Relaxed point defects in Li2Mg3Ge2Se8 (P21)

Each is one defect in a periodic cell, named by the atoms that it adds and removes. Nearby atoms may have rearranged, and its site needn't be the most stable one. Unless it was free, the lattice is the bulk crystal's, which may come from another functional.

Li in place of one Mg atom (Ge16Li17Mg23Se64, charge -1), relaxed in r2SCAN:
120
Lattice="8.0132 -13.2508 0.1839 -8.0132 -13.2508 -0.1839 7.7364 0 -14.2984" pbc="T T T"
Se 1.75 -17.347 -13.166
Li 1.728 -13.266 -13.212
Se 1.756 -10.716 -13.181
Se 5.61 -23.969 -13.075
Li 5.668 -19.903 -13.125
Se 5.593 -17.35 -13.093
Li 5.66 -13.265 -13.145
Se 5.607 -10.723 -13.121
Li 5.66 -6.655 -13.136
Se 5.595 -4.104 -13.095
Li 9.745 -19.912 -13.019
Se 9.767 -17.348 -12.991
Li 9.749 -13.271 -13.037
Se 9.773 -10.719 -12.984
Li 9.746 -6.648 -13.032
Li 13.681 -13.269 -12.949
Se 3.669 -20.842 -11.998
Ge 3.65 -16.56 -11.97
Se 3.676 -14.211 -11.995
Se 3.684 -7.601 -12.009
Se -0.345 -14.018 -11.897
Ge 3.661 -9.964 -11.949
Ge 11.664 -16.569 -11.785
Se 11.687 -14.214 -11.812
Ge 11.673 -9.944 -11.783
Se 7.666 -20.634 -11.698
Mg 7.646 -16.589 -11.692
Se 7.671 -14.005 -11.715
Mg 7.631 -9.983 -11.698
Se 7.674 -7.397 -11.715
Mg 7.641 -3.332 -11.689
Mg 7.679 -23.229 -11.632
Se 3.781 -23.935 -9.716
Se 3.761 -17.323 -9.728
Ge -0.307 -13.21 -9.659
Se 3.749 -10.66 -9.729
Se 3.774 -4.079 -9.733
Mg 3.754 -19.922 -9.637
Mg 3.713 -13.222 -9.638
Mg 3.674 -6.705 -9.637
Ge 7.708 -13.249 -9.471
Se -0.467 -10.903 -9.48
Ge 7.703 -6.627 -9.479
Ge 7.736 -19.865 -9.449
Mg 11.772 -13.292 -9.443
Se 7.492 -17.5 -9.339
Se 7.514 -10.897 -9.324
Se 7.51 -4.276 -9.331
Se -2.185 -14.183 -8.511
Se 1.569 -20.628 -8.415
Mg 1.623 -16.595 -8.444
Se 1.565 -14.015 -8.418
Li 1.625 -9.965 -8.42
Se 1.543 -7.36 -8.377
Se 5.82 -20.774 -8.317
Mg 9.634 -16.631 -8.266
Se 5.812 -14.147 -8.333
Mg 9.647 -9.982 -8.259
Se 5.818 -7.529 -8.335
Se 9.585 -14.012 -8.23
Se -1.86 -17.322 -6.079
Mg -1.899 -13.275 -6.088
Se -1.844 -10.685 -6.071
Se 1.905 -24.081 -5.979
Se 1.896 -17.469 -5.982
Se 1.897 -10.861 -5.968
Se 1.898 -4.209 -5.973
Mg 6.119 -19.941 -5.879
Se 6.16 -17.324 -5.891
Mg 6.089 -13.286 -5.885
Se 6.142 -10.681 -5.882
Mg 6.089 -6.679 -5.881
Se 0.209 -20.835 -4.978
Se 0.22 -14.208 -4.978
Se 0.219 -7.591 -4.962
Ge 0.011 -16.558 -4.832
Se 8.213 -14.203 -4.786
Se -4.035 -13.999 -4.77
Ge 0.059 -9.958 -4.83
Mg 4.009 -23.229 -4.669
Mg 3.985 -16.607 -4.671
Mg 3.929 -10 -4.667
Mg 3.985 -3.348 -4.668
Se 3.962 -20.624 -4.581
Ge 8.026 -16.558 -4.642
Se 3.959 -14.006 -4.579
Ge 8.024 -9.937 -4.645
Se 3.956 -7.384 -4.574
Se 0.062 -23.946 -2.589
Mg 0.082 -19.908 -2.614
Se 0.054 -17.326 -2.593
Mg 0.088 -13.253 -2.619
Se 0.038 -10.682 -2.562
Mg 0.081 -6.664 -2.619
Se 0.055 -4.076 -2.587
Se -3.959 -17.525 -2.49
Ge -3.926 -13.252 -2.524
Se -3.965 -10.901 -2.492
Mg 8.098 -13.277 -2.422
Ge 4.081 -19.876 -2.336
Se 4.055 -17.522 -2.308
Ge 4.082 -13.252 -2.334
Se 4.07 -10.902 -2.292
Ge 4.08 -6.629 -2.334
Se -5.871 -14.04 -1.402
Se -2.037 -20.652 -1.311
Li -2.019 -16.584 -1.269
Se -2.03 -14.034 -1.327
Li -2.03 -9.951 -1.271
Se -2.04 -7.399 -1.316
Li 2.071 -23.21 -1.154
Se 2.136 -20.658 -1.216
Li 2.067 -16.589 -1.164
Se 2.135 -14.04 -1.221
Li 2.068 -9.968 -1.162
Se 2.136 -7.413 -1.212
Li 2.067 -3.338 -1.158
Li 5.995 -16.585 -1.084
Se 5.977 -14.033 -1.131
Li 6.005 -9.958 -1.068
